Relaxed structures from a DFT study of a vacancy of Si next to interstitial H in SiO2 (P3221)

They can include metastable forms, forms that only their symmetry keeps from distorting, and reference structures, such as a clean host or a free molecule. Many lattices were held, and may come from another functional. Learned potentials proposed many of the starting structures, and made any amorphous part.

A supercell with the defect (1 H, 96 O and 47 Si atoms, charge +1, net moment 2 μB), relaxed in r2SCAN:
144
Lattice="-12.2981 4.2602 0 -2.4596 -12.7805 0 7.3788 4.2602 10.8321" pbc="T T T"
Si -13.381 -6.193 0.018
Si -8.383 2.128 0.015
Si -8.603 -6.142 0.082
O -2.239 -6.573 0.25
O -4.416 -1.931 0.53
O -11.907 2.804 0.466
O -4.555 -10.197 0.572
O -7.103 -5.931 0.642
O -9.519 -2.049 0.632
O -6.944 2.301 0.7
O -12.114 -5.541 0.845
O -4.717 -6.986 0.963
O -12.047 -2.599 1.122
O -2.118 -10.885 1.18
O -6.955 -2.351 1.188
O -4.455 1.709 1.221
O -9.5 1.862 1.152
O -9.622 -6.262 1.335
O -1.861 -2.547 1.364
Si -1.272 -6.56 1.539
Si -6.071 -6.539 1.724
Si -10.931 2.314 1.676
Si -3.585 -10.651 1.782
Si -3.535 -2.258 1.813
Si -8.431 -2.114 1.813
Si -5.913 1.906 1.874
Si -11.034 -5.887 2.049
O -1.359 -5.073 2.206
O 0.559 -3.223 2.288
O -1.648 0.737 2.416
O -6.718 -7.809 2.46
O -3.869 -3.679 2.46
Si -0.976 -3.58 2.55
O -1.703 -7.662 2.615
O -6.324 0.547 2.626
O -8.541 -0.748 2.66
O -10.783 3.482 2.746
O -11.495 -7.26 2.778
O -5.77 -5.419 2.845
O -8.71 -3.302 2.85
O -3.551 -9.527 2.942
O -3.486 -1.061 2.855
O -5.933 3.063 2.985
O -10.829 -4.693 3.196
Si -7.501 -8.561 3.646
Si -4.919 -4.278 3.562
Si -7.534 0.091 3.596
Si -2.574 0.086 3.558
Si -9.976 4.547 3.65
Si -2.656 -8.409 3.681
Si -9.564 -3.981 4.024
O -1.452 -3.11 3.993
O -5.832 -3.034 4.005
O 0.751 -5.407 4.186
O -8.367 1.32 4.211
O -3.549 1.133 4.267
O 1.187 1.191 4.346
O -3.638 -7.336 4.366
O -8.517 -7.661 4.494
O -8.708 -5.151 4.663
O -1.636 -0.601 4.676
O -3.965 3.656 4.703
O -1.713 -9.052 4.828
O -4.123 -4.832 4.849
O 1.431 -4.633 4.815
O -6.922 -0.79 4.803
O -9.12 3.762 4.773
O -9.673 -2.921 5.345
Si -6.18 -2.133 5.297
Si -1.308 -2.068 5.253
Si -3.599 2.271 5.417
Si -8.591 2.376 5.416
Si -8.457 -6.45 5.541
Si -3.583 -6.206 5.519
Si 1.25 2.339 5.471
O 0.183 -2.071 5.832
H 0.622 -7.044 6.031
O -2.073 -5.983 6.049
O 2.764 2.531 6.009
O -4.839 -1.752 6.103
O -2.151 2.502 6.084
O -7.005 -6.224 6.193
O -7.184 -2.978 6.241
O -7.189 2.654 6.164
O -2.337 -2.515 6.401
O 2.648 -2.504 6.485
O -4.699 1.809 6.505
Si -8.706 -2.701 6.725
O 0.329 1.84 6.691
O -7.091 6.091 6.7
O -4.497 -6.668 6.768
O 0.365 -6.695 6.889
Si 1.159 -2.317 7.102
Si -3.741 -2.283 7.163
Si -6.137 2.017 7.213
Si -1.175 1.964 7.248
Si 3.695 2.006 7.226
Si -1.18 -6.492 7.309
Si -5.983 -6.561 7.381
O -8.578 -1.3 7.606
O -1.738 0.54 7.739
O -6.703 0.598 7.724
O 3.164 -8.09 7.8
O -1.823 -7.882 7.839
O -4.199 -3.682 7.808
O 3.179 0.603 7.813
O 0.622 -3.572 7.957
O -3.98 4.809 8.021
O 1.16 -1.044 8.099
O -3.583 -1.205 8.354
O -5.944 3.068 8.436
O 3.645 3.103 8.419
O -5.997 -5.418 8.537
O -1.196 -5.392 8.497
O -1.113 2.989 8.491
Si -7.707 -0.316 8.61
Si 2.238 -0.146 8.89
Si -2.645 -0.036 8.943
Si 2.18 -8.551 8.992
Si -0.109 4.128 9.038
Si -4.905 -4.349 9.095
Si -0.272 -4.23 9.14
Si -4.988 4.175 9.101
O 3.552 -3.616 9.416
O 1.388 -7.322 9.644
O -3.597 1.109 9.573
O -6.758 -1.015 9.743
O 3.191 -1.038 9.841
O 1.416 0.912 9.783
O -5.93 5.342 9.757
O -1.224 -3.157 9.902
O -1.049 5.115 9.879
O -3.796 -5.075 10.004
O -5.582 -3.256 10.044
O 1.024 3.51 10.017
O -1.65 -0.573 10.083
O 5.506 3.555 10.211
O 0.72 -4.86 10.254
O -4.107 3.578 10.311
Si 3.621 -2.436 10.525
Si 1.345 -6.224 10.829
Si -3.609 2.129 10.826
Si 1.433 2.163 10.787
Si 6.348 2.328 10.752

A supercell with the defect (1 H, 48 O and 23 Si atoms, charge +1, net moment 2 μB), relaxed in r2SCAN:
72
Lattice="0 -8.5203 -5.416 0 8.5203 -5.416 9.8384 0 -5.416" pbc="T T T"
O 8.128 0.746 -13.89
O 6.454 -1.212 -13.207
Si 7.287 0.081 -12.685
Si 9.771 4.292 -12.718
O 6.23 1.174 -12.196
O 8.868 -2.81 -12.116
O 3.789 -0.995 -11.769
O 8.805 5.087 -11.668
O 8.198 -0.421 -11.431
O 5.383 3.484 -11.367
Si 3.848 -2.429 -11.051
O 2.681 1.208 -10.952
Si 6.041 2.097 -10.9
Si 8.796 -1.799 -10.81
Si 8.743 6.419 -10.806
O 7.553 -6.007 -10.418
O 5.274 -2.532 -10.31
H 0.377 0.97 -10.335
O 7.455 2.363 -10.201
O 2.69 -2.526 -9.921
O 5.07 1.335 -9.866
O 7.814 -2.524 -9.742
Si 3.509 1.617 -9.543
O 7.893 5.87 -9.343
Si 8.616 -6.412 -9.246
Si 1.324 -2.175 -9.19
Si 6.331 -2.409 -9.099
Si 8.492 2.112 -9.003
Si 6.214 6.25 -8.952
O 0.498 -3.528 -8.813
O 3.58 3.099 -8.763
O 5.587 4.858 -8.52
O 2.994 0.614 -8.417
O 6.272 -1.003 -8.297
O 8.839 -5.157 -8.239
O 3.762 -4.924 -8.107
O 8.154 0.835 -8.082
O 8.379 3.452 -8.06
Si 8.907 4.946 -8.094
O 6.006 -3.549 -8.001
O 1.471 -1.338 -7.825
Si 4.502 3.947 -7.696
Si 7.115 -0.103 -7.264
Si 2.259 -0.071 -7.174
Si 4.766 -4.128 -7.131
Si 2.806 -8.342 -6.852
O 3.626 4.938 -6.754
O 5.454 3.13 -6.683
O 1.208 -4.926 -6.464
O 3.862 -3.011 -6.395
O 6.105 0.731 -6.362
O 1.203 0.873 -6.413
O 0.902 3.425 -6.365
O 7.954 -0.982 -6.175
O 3.368 -0.504 -6.084
Si 6.079 2.135 -5.58
O 1.426 -4.352 -5.425
Si 1.191 2.157 -5.425
Si 3.84 -1.825 -5.304
O 5.386 -1.664 -4.763
O 0.277 7.064 -4.823
O 2.625 2.395 -4.745
O 0.343 -1.461 -4.608
O 0.236 -6.729 -4.439
O 5.155 2.025 -4.278
O 0.115 1.957 -4.233
O 2.843 -2.066 -4.04
Si 3.728 2.257 -3.59
Si 1.378 -1.783 -3.364
O 0.81 -3.132 -2.677
O 3.46 0.998 -2.64
O 1.535 -0.614 -2.193

A supercell with the defect (1 H, 96 O and 47 Si atoms, charge +1, net moment 2 μB), relaxed in PBEsol:
144
Lattice="-12.2981 4.2602 0 -2.4596 -12.7805 0 7.3788 4.2602 10.8321" pbc="T T T"
Si -6.03 -10.478 0.002
Si -13.387 -6.178 0.012
Si -8.371 2.146 0.014
Si -8.594 -6.137 0.075
O -2.218 -6.573 0.228
O -4.531 -10.188 0.546
O -4.405 -1.926 0.515
O -11.888 2.8 0.459
O -7.08 -5.922 0.622
O -9.496 -2.05 0.602
O -6.915 2.301 0.685
O -12.092 -5.535 0.816
O -4.694 -7.001 0.986
O -12.025 -2.611 1.145
O -2.096 -10.88 1.208
O -6.938 -2.36 1.213
O -9.475 1.836 1.167
O -9.599 -6.268 1.348
O -4.424 1.718 1.257
O -1.857 -2.561 1.358
Si -1.268 -6.58 1.539
Si -6.069 -6.551 1.725
Si -10.922 2.287 1.678
Si -3.584 -10.659 1.78
Si -3.536 -2.271 1.814
Si -8.431 -2.117 1.813
Si -5.905 1.9 1.885
Si -11.031 -5.897 2.04
O -1.38 -5.101 2.238
O 0.569 -3.266 2.275
O -6.736 -7.837 2.433
O -3.868 -3.709 2.447
O -1.652 0.708 2.382
O -1.699 -7.715 2.59
Si -0.978 -3.597 2.552
O -6.318 0.519 2.617
O -11.5 -7.286 2.746
O -8.569 -0.746 2.663
O -8.723 -3.314 2.848
O 1.499 -0.81 2.77
O -5.789 -5.444 2.874
O -3.504 -1.078 2.874
O -3.584 -9.552 2.968
O -5.96 3.046 3.02
O -10.848 -4.71 3.207
Si -4.925 -4.286 3.569
Si -7.544 0.092 3.594
Si -2.58 0.087 3.551
Si -9.984 4.542 3.648
Si -7.516 -8.559 3.651
Si -2.666 -8.422 3.682
Si -9.589 -3.98 4.031
O -1.461 -3.098 3.992
O -5.843 -3.026 3.988
O -3.562 1.154 4.241
O -8.38 1.337 4.193
O -3.647 -7.318 4.339
O 0.682 -5.308 4.277
O 1.169 1.198 4.33
O -8.541 -7.637 4.479
O -8.704 -5.118 4.708
O -1.635 -0.574 4.69
O -3.968 3.686 4.725
O -1.72 -9.04 4.85
O 1.479 -4.58 4.831
O -6.939 -0.78 4.82
O -9.116 3.785 4.791
O -4.122 -4.814 4.873
O -9.726 -2.895 5.343
Si -6.192 -2.134 5.297
Si -1.302 -2.053 5.255
Si -3.586 2.282 5.414
Si -8.58 2.387 5.417
Si -3.563 -6.204 5.517
Si 1.258 2.339 5.474
Si -8.447 -6.444 5.558
O 0.207 -2.056 5.815
H 0.745 -6.951 6.046
O -2.036 -5.984 6.023
O 2.791 2.531 5.989
O -4.841 -1.751 6.102
O -2.118 2.513 6.059
O -7.158 2.668 6.142
O -6.973 -6.229 6.181
O -7.204 -2.99 6.237
O -2.32 -2.514 6.416
O 2.671 -2.503 6.505
O -4.667 1.796 6.522
Si -8.73 -2.698 6.723
O 0.357 1.823 6.716
O -7.067 6.079 6.737
O -4.458 -6.691 6.782
O 0.409 -6.682 6.922
Si 1.166 -2.325 7.104
Si -3.741 -2.293 7.166
Si -6.125 2.009 7.207
Si -1.165 1.96 7.247
Si 3.699 1.993 7.229
Si -1.154 -6.502 7.299
Si -5.958 -6.586 7.382
O -8.607 -1.297 7.612
O -1.748 0.528 7.719
O -6.705 0.58 7.695
O 3.145 -8.105 7.792
O -1.794 -7.913 7.806
O -4.193 -3.711 7.793
O 3.174 0.575 7.793
O 0.617 -3.606 7.926
O -3.965 4.768 8.001
O 1.14 -1.067 8.131
O -3.6 -1.22 8.374
O 3.62 3.081 8.441
O -1.221 -5.411 8.51
O -5.957 3.05 8.452
O -1.121 2.986 8.502
O -5.988 -5.455 8.559
Si -7.727 -0.302 8.605
Si 2.226 -0.143 8.898
Si -2.654 -0.034 8.941
Si 2.162 -8.558 8.997
Si -0.108 4.142 9.026
Si -4.911 -4.349 9.1
Si -0.28 -4.239 9.131
Si -4.988 4.167 9.098
O 3.523 -3.581 9.389
O 1.357 -7.327 9.648
O -3.62 1.121 9.555
O -5.94 5.35 9.726
O -6.782 -0.973 9.765
O 1.387 0.941 9.759
O -1.063 5.169 9.82
O -1.235 -3.147 9.881
O 3.189 -0.999 9.884
O -5.639 -3.239 9.999
O -3.795 -5.013 10.063
O -1.648 -0.549 10.094
O 1.01 3.55 10.052
O 5.508 3.57 10.224
O 0.72 -4.845 10.262
O -4.114 3.595 10.335
Si 3.624 -2.422 10.529
Si 6.355 2.327 10.746
Si -3.607 2.132 10.825
Si 1.429 2.178 10.79

A supercell with the defect (1 H, 96 O and 47 Si atoms, charge +1, net moment 2 μB), relaxed in RPBE:
144
Lattice="-12.2981 4.2602 0 -2.4596 -12.7805 0 7.3788 4.2602 10.8321" pbc="T T T"
Si -13.415 -6.173 0.007
Si -8.395 2.18 0.018
Si -8.593 -6.127 0.073
O -2.186 -6.554 0.23
O -4.533 -10.177 0.549
O -4.407 -1.898 0.506
O -11.877 2.766 0.466
O -7.066 -5.919 0.606
O -9.479 -1.957 0.562
O -6.918 2.345 0.653
O -12.09 -5.559 0.798
O -4.665 -6.97 1.023
O -2.099 -10.911 1.218
O -11.991 -2.575 1.188
O -6.94 -2.364 1.214
O -4.434 1.695 1.226
O -9.46 1.816 1.204
O -9.588 -6.3 1.357
O -1.869 -2.578 1.372
Si -1.254 -6.587 1.561
Si -6.075 -6.555 1.732
Si -10.925 2.247 1.703
Si -3.595 -10.679 1.786
Si -3.562 -2.284 1.815
Si -8.445 -2.123 1.799
Si -5.919 1.888 1.851
Si -11.036 -5.94 2.036
O -1.421 -5.129 2.308
O 0.571 -3.326 2.283
O -6.738 -7.873 2.401
O -3.93 -3.734 2.415
O -1.675 0.679 2.374
O -6.357 0.489 2.544
O -1.676 -7.771 2.571
Si -0.986 -3.621 2.583
O -11.505 -7.361 2.695
O -8.79 -3.378 2.749
O -8.592 -0.805 2.737
O 1.454 -0.859 2.818
O -5.858 -5.457 2.914
O -3.532 -1.109 2.905
O -3.596 -9.579 2.99
O -5.967 3.007 3.019
O -10.881 -4.77 3.24
Si -7.522 -8.582 3.633
Si -4.973 -4.285 3.573
Si -7.542 0.088 3.592
Si -2.598 0.069 3.562
Si -9.999 4.518 3.648
Si -2.666 -8.435 3.679
Si -9.585 -4.008 4.007
O -1.451 -3.108 4.029
O -5.88 -3.01 3.992
O 0.732 -5.434 4.221
O -3.586 1.142 4.245
O -8.391 1.347 4.161
O -3.649 -7.3 4.294
O 1.173 1.218 4.317
O -8.566 -7.657 4.445
O -8.649 -5.13 4.65
O -1.636 -0.567 4.709
O -3.971 3.687 4.725
O 1.43 -4.639 4.832
O -6.877 -0.715 4.843
O -9.12 3.793 4.811
O -1.726 -9.023 4.876
O -4.146 -4.799 4.876
O -9.661 -2.912 5.324
Si -6.148 -2.091 5.311
Si -1.269 -2.041 5.281
Si -3.579 2.28 5.418
Si -8.565 2.383 5.407
Si -8.428 -6.455 5.519
Si -3.567 -6.198 5.494
Si 1.268 2.346 5.482
O 0.259 -2.008 5.803
H 0.637 -7.035 6.012
O -2.031 -5.963 5.989
O -2.096 2.516 6.041
O 2.806 2.551 5.993
O -6.939 -6.249 6.126
O -4.754 -1.73 6.066
O -7.122 2.66 6.105
O -7.141 -2.927 6.3
O -2.246 -2.509 6.485
O 2.71 -2.525 6.515
O -4.636 1.793 6.557
Si -8.7 -2.684 6.731
O 0.373 1.806 6.728
O -7.038 6.087 6.718
O -4.44 -6.723 6.769
O 0.401 -6.693 6.885
Si 1.199 -2.323 7.106
Si -3.702 -2.284 7.183
Si -6.117 2.004 7.205
Si 3.726 1.998 7.226
Si -1.166 -6.495 7.281
Si -1.157 1.962 7.25
Si -5.951 -6.603 7.356
O -8.65 -1.272 7.629
O -1.749 0.529 7.73
O -6.697 0.568 7.69
O -1.803 -7.911 7.79
O -9.097 -3.851 7.799
O -4.175 -3.713 7.789
O 3.207 0.571 7.791
O 0.622 -3.62 7.893
O -3.983 4.756 7.982
O 1.175 -1.083 8.164
O -3.615 -1.211 8.405
O 3.652 3.085 8.447
O -5.997 -5.458 8.526
O -1.232 -5.403 8.496
O -1.134 3 8.503
O -5.999 3.059 8.451
Si -7.752 -0.27 8.616
Si 2.245 -0.115 8.913
Si 2.194 -8.543 9
Si -2.667 -0.013 8.962
Si -0.131 4.173 9.026
Si -4.944 -4.331 9.083
Si -0.285 -4.224 9.113
Si -5.025 4.186 9.086
O 3.507 -3.507 9.378
O 1.368 -7.298 9.609
O -3.643 1.15 9.563
O 1.371 0.991 9.722
O -5.988 5.381 9.696
O -1.247 -3.118 9.845
O -6.823 -0.916 9.811
O -1.099 5.224 9.787
O -5.732 -3.207 9.918
O 3.21 -0.92 9.952
O -3.86 -4.954 10.12
O -1.658 -0.511 10.13
O 0.985 3.605 10.08
O 0.714 -4.822 10.259
O -4.154 3.636 10.344
O 5.528 3.612 10.26
Si 3.64 -2.373 10.552
Si 1.347 -6.206 10.817
Si -3.611 2.178 10.829
Si 1.417 2.211 10.785
Si 6.348 2.333 10.755
